Relaxed structures: P-3m1 La2O3(0001) on C2/m HgCdO2(11-1)

7 cells of La2O3(0001) on 4 of HgCdO2(11-1), with [1-100] along [1-10]; the film is strained by +3.2% and −4.3% in the plane and +1.1% along its normal. The learned potential PET-MAD placed the film on the substrate, for up to three pairs of terminations. DFT then relaxed up to 6 Å on each side of the interface, with the rest of the substrate held and the rest of the film rigid, and the same atoms of each slab alone.

The interface (32 Cd, 32 Hg, 42 La and 127 O atoms), relaxed in r2SCAN+rVV10:
233
Lattice="-6.944 0 0 -2.7824 -13.2698 0 0 0 53.76" pbc="T T F"
O -7.884 -8.02 7.261
O -4.412 -8.02 7.261
O -4.756 -1.385 7.261
O -1.284 -1.385 7.261
Hg -7.687 -12.729 7.633
Hg -4.215 -12.729 7.633
Hg -8.032 -6.094 7.633
Hg -4.56 -6.094 7.633
Cd -6.134 -9.318 7.76
Cd -2.662 -9.318 7.76
Cd -6.479 -2.683 7.76
Cd -3.007 -2.683 7.76
O -7.848 -10.799 8.067
O -4.376 -10.799 8.067
O -4.721 -4.164 8.067
O -1.249 -4.164 8.067
O -6.126 -9.127 10.033
O -2.654 -9.127 10.033
O -6.471 -2.492 10.033
O -2.999 -2.492 10.033
Cd -7.865 -10.557 10.428
Cd -4.393 -10.557 10.428
Cd -4.738 -3.922 10.428
Cd -1.266 -3.922 10.428
Hg -6.301 -7.227 10.503
Hg -2.829 -7.227 10.503
Hg -6.645 -0.592 10.503
Hg -3.173 -0.592 10.503
O -6.13 -11.963 10.97
O -2.658 -11.963 10.97
O -6.475 -5.328 10.97
O -3.003 -5.328 10.97
O -7.863 -10.204 12.704
O -4.391 -10.204 12.704
O -4.736 -3.569 12.704
O -1.264 -3.569 12.704
Cd -6.125 -11.619 13.268
Cd -2.654 -11.619 13.268
Hg -8.034 -8.302 13.268
Hg -4.562 -8.302 13.268
Cd -6.47 -4.984 13.268
Cd -2.998 -4.984 13.268
Hg -4.907 -1.667 13.268
Hg -1.435 -1.667 13.268
O -7.86 -13.034 13.831
O -4.388 -13.034 13.831
O -8.205 -6.399 13.831
O -4.732 -6.399 13.831
O -6.119 -11.198 15.537
O -2.647 -11.198 15.537
O -6.463 -4.563 15.537
O -2.992 -4.563 15.537
Cd -7.853 -12.613 16.1
Cd -4.381 -12.613 16.1
Hg -6.289 -9.295 16.1
Hg -2.817 -9.295 16.1
Cd -4.726 -5.978 16.1
Cd -1.254 -5.978 16.1
Hg -6.634 -2.66 16.1
Hg -3.162 -2.66 16.1
O -6.46 -7.393 16.664
O -2.988 -7.393 16.664
O -6.804 -0.758 16.664
O -3.333 -0.758 16.664
O -7.846 -12.191 18.369
O -4.374 -12.191 18.369
O -4.719 -5.557 18.369
O -1.247 -5.557 18.369
Hg -8.017 -10.289 18.933
Hg -4.545 -10.289 18.933
Cd -6.453 -6.971 18.933
Cd -2.981 -6.971 18.933
Hg -4.889 -3.654 18.933
Hg -1.417 -3.654 18.933
Cd -6.798 -0.337 18.933
Cd -3.326 -0.337 18.933
O -8.187 -8.386 19.496
O -4.715 -8.386 19.496
O -5.06 -1.751 19.496
O -1.588 -1.751 19.496
O -9.573 -13.185 21.202
O -6.101 -13.185 21.202
O -6.446 -6.55 21.202
O -2.974 -6.55 21.202
Hg -6.272 -11.283 21.765
Hg -2.8 -11.283 21.765
Cd -8.18 -7.965 21.765
Cd -4.708 -7.965 21.765
Hg -6.617 -4.648 21.765
Hg -3.145 -4.648 21.765
Cd -5.053 -1.33 21.765
Cd -1.581 -1.33 21.765
O -6.442 -9.38 22.329
O -2.97 -9.38 22.329
O -6.787 -2.745 22.329
O -3.315 -2.745 22.329
O -8.171 -7.567 24.031
O -4.724 -7.609 24.043
O -5.022 -0.938 24.031
O -1.583 -0.906 24.042
Hg -4.891 -5.709 24.526
Hg -7.988 -12.324 24.586
Hg -4.558 -12.285 24.595
Cd -6.472 -8.996 24.613
Cd -2.965 -9.008 24.581
Hg -1.386 -5.679 24.584
Cd -3.288 -2.369 24.561
Cd -6.79 -2.326 24.567
O -5.055 -3.801 25.002
O -4.734 -10.394 25.136
O -1.554 -3.79 25.139
O -8.183 -10.446 25.161
O -2.925 -8.585 26.799
O -3.337 -2.084 26.843
O -6.751 -1.894 26.81
O -6.538 -8.598 26.935
Cd -5.04 -3.451 27.217
Hg -2.834 -13.262 27.343
Hg -3.1 -6.67 27.312
Hg -3.451 -0.161 27.325
Cd -8.194 -10.114 27.43
Cd -4.741 -9.902 27.394
Hg -6.608 -6.664 27.412
Cd -1.541 -3.386 27.394
O -6.351 -11.545 27.942
O -6.676 -4.728 27.933
O -3.091 -11.393 27.99
O -3.322 -4.819 28.065
O -4.577 -8.608 29.552
O -1.411 -2.768 29.575
O -4.956 -1.019 29.602
O -8.06 -10.275 29.715
O -8.182 -6.736 29.654
La -6.77 -12.206 30.387
La -3.304 -10.421 30.434
La -6.815 -8.49 30.444
La -7.135 -4.71 30.421
La -3.624 -2.819 30.383
La -3.395 -6.634 30.523
La -0.209 -0.977 30.549
O -4.45 -12.422 30.657
O -4.813 -4.773 30.736
O -8.739 -12.427 31.856
O -2.479 -8.538 31.918
O -2.169 -4.886 31.855
O -5.998 -10.314 31.965
O -6.418 -2.71 31.982
O -6.085 -6.929 32.116
O -2.905 -1.337 32.078
La -4.618 -12.525 33.435
La -8.12 -10.612 33.513
La -4.819 -8.698 33.523
La -8.302 -6.822 33.53
La -5.017 -4.944 33.451
La -1.598 -3.016 33.52
La -5.129 -1.15 33.527
O -3.487 -10.596 34.067
O -3.671 -6.719 34.118
O -6.804 -12.444 34.187
O -7.2 -4.861 34.2
O -3.897 -3.043 34.18
O -0.498 -1.004 34.152
O -7.063 -8.676 34.258
O -4.605 -12.535 35.971
O -8.175 -10.639 35.971
O -4.802 -8.744 35.971
O -8.372 -6.848 35.971
O -4.999 -4.952 35.971
O -1.625 -3.057 35.971
O -5.196 -1.161 35.971
La -6.86 -12.475 36.636
La -3.487 -10.579 36.636
La -7.057 -8.684 36.636
La -3.684 -6.788 36.636
La -7.254 -4.892 36.636
La -3.881 -2.997 36.636
La -0.507 -1.101 36.636
O -9.219 -12.512 38.154
O -5.845 -10.616 38.154
O -2.471 -8.72 38.154
O -6.042 -6.825 38.154
O -2.669 -4.929 38.154
O -6.239 -3.033 38.154
O -2.866 -1.138 38.154
La -4.63 -12.555 39.673
La -8.2 -10.66 39.673
La -4.827 -8.764 39.673
La -1.453 -6.868 39.673
La -5.024 -4.973 39.673
La -1.65 -3.077 39.673
La -5.221 -1.181 39.673
O -6.883 -12.493 40.338
O -3.51 -10.597 40.338
O -7.08 -8.701 40.338
O -3.707 -6.806 40.338
O -7.277 -4.91 40.338
O -3.904 -3.014 40.338
O -0.53 -1.119 40.338
O -4.644 -12.575 42.103
O -8.215 -10.68 42.103
O -4.841 -8.784 42.103
O -1.468 -6.888 42.103
O -5.038 -4.993 42.103
O -1.665 -3.097 42.103
O -5.235 -1.201 42.103
La -6.898 -12.515 42.785
La -3.525 -10.62 42.785
La -7.095 -8.724 42.785
La -3.722 -6.828 42.785
La -7.292 -4.932 42.785
La -3.919 -3.037 42.785
La -0.545 -1.141 42.785
O -9.3 -12.586 44.3
O -5.927 -10.691 44.3
O -2.553 -8.795 44.3
O -6.124 -6.899 44.3
O -2.75 -5.003 44.3
O -6.321 -3.108 44.3
O -2.947 -1.212 44.3
La -4.805 -12.716 45.87
La -8.375 -10.82 45.87
La -5.002 -8.925 45.87
La -1.628 -7.029 45.87
La -5.199 -5.133 45.87
La -1.825 -3.238 45.87
La -5.396 -1.342 45.87
O -7.064 -12.655 46.501
O -3.69 -10.76 46.501
O -7.261 -8.864 46.501
O -3.887 -6.968 46.501
O -7.458 -5.073 46.501
O -4.084 -3.177 46.501
O -0.711 -1.281 46.501

The strained slab of P-3m1 La2O3(0001) alone (42 La and 63 O atoms), relaxed in r2SCAN+rVV10:
105
Lattice="-6.944 0 0 -2.7824 -13.2698 0 0 0 30.24" pbc="T T F"
O -8.025 -10.507 6.799
O -8.223 -6.707 6.8
O -1.474 -2.913 6.841
O -5.04 -1.035 6.833
O -4.448 -12.399 6.888
O -4.64 -8.615 6.917
O -4.841 -4.829 6.887
La -6.726 -12.346 7.466
La -3.311 -10.462 7.479
La -6.936 -8.555 7.468
La -3.51 -6.664 7.473
La -7.118 -4.768 7.471
La -3.731 -2.871 7.474
La -0.35 -0.979 7.47
O -9.11 -12.445 8.985
O -5.853 -10.564 9.044
O -2.319 -8.661 8.978
O -6.056 -6.761 9.042
O -2.56 -4.872 8.995
O -6.183 -2.97 9.015
O -2.824 -1.087 9.029
La -4.61 -12.522 10.524
La -8.152 -10.629 10.527
La -4.816 -8.731 10.523
La -8.349 -6.836 10.528
La -5.002 -4.938 10.522
La -1.617 -3.043 10.527
La -5.184 -1.152 10.526
O -6.856 -12.474 11.21
O -3.492 -10.564 11.169
O -7.049 -8.676 11.219
O -3.69 -6.782 11.169
O -7.248 -4.875 11.208
O -3.881 -2.996 11.193
O -0.507 -1.083 11.186
O -4.623 -12.551 12.982
O -8.194 -10.655 12.982
O -4.821 -8.76 12.982
O -1.447 -6.864 12.982
O -5.018 -4.968 12.982
O -1.644 -3.072 12.982
O -5.215 -1.177 12.982
La -6.879 -12.491 13.647
La -3.505 -10.595 13.647
La -7.076 -8.699 13.647
La -3.702 -6.804 13.647
La -7.273 -4.908 13.647
La -3.899 -3.012 13.647
La -0.526 -1.117 13.647
O -9.237 -12.528 15.166
O -5.864 -10.632 15.166
O -2.49 -8.736 15.166
O -6.061 -6.841 15.166
O -2.687 -4.945 15.166
O -6.258 -3.049 15.166
O -2.884 -1.153 15.166
La -4.648 -12.571 16.684
La -8.219 -10.675 16.684
La -4.845 -8.78 16.684
La -1.472 -6.884 16.684
La -5.042 -4.988 16.684
La -1.669 -3.093 16.684
La -5.239 -1.197 16.684
O -6.902 -12.509 17.349
O -3.529 -10.613 17.349
O -7.099 -8.717 17.349
O -3.726 -6.822 17.349
O -7.296 -4.926 17.349
O -3.923 -3.03 17.349
O -0.549 -1.134 17.349
O -4.663 -12.591 19.114
O -8.233 -10.695 19.114
O -4.86 -8.8 19.114
O -1.487 -6.904 19.114
O -5.057 -5.008 19.114
O -1.684 -3.113 19.114
O -5.254 -1.217 19.114
La -6.917 -12.531 19.797
La -3.543 -10.635 19.797
La -7.114 -8.74 19.797
La -3.74 -6.844 19.797
La -7.311 -4.948 19.797
La -3.937 -3.053 19.797
La -0.564 -1.157 19.797
O -9.319 -12.602 21.312
O -5.945 -10.706 21.312
O -2.572 -8.811 21.312
O -6.142 -6.915 21.312
O -2.769 -5.019 21.312
O -6.339 -3.124 21.312
O -2.966 -1.228 21.312
La -4.823 -12.732 22.881
La -8.394 -10.836 22.881
La -5.02 -8.94 22.881
La -1.647 -7.045 22.881
La -5.217 -5.149 22.881
La -1.844 -3.253 22.881
La -5.414 -1.358 22.881
O -7.082 -12.671 23.512
O -3.709 -10.776 23.512
O -7.279 -8.88 23.512
O -3.906 -6.984 23.512
O -7.476 -5.088 23.512
O -4.103 -3.193 23.512
O -0.729 -1.297 23.512
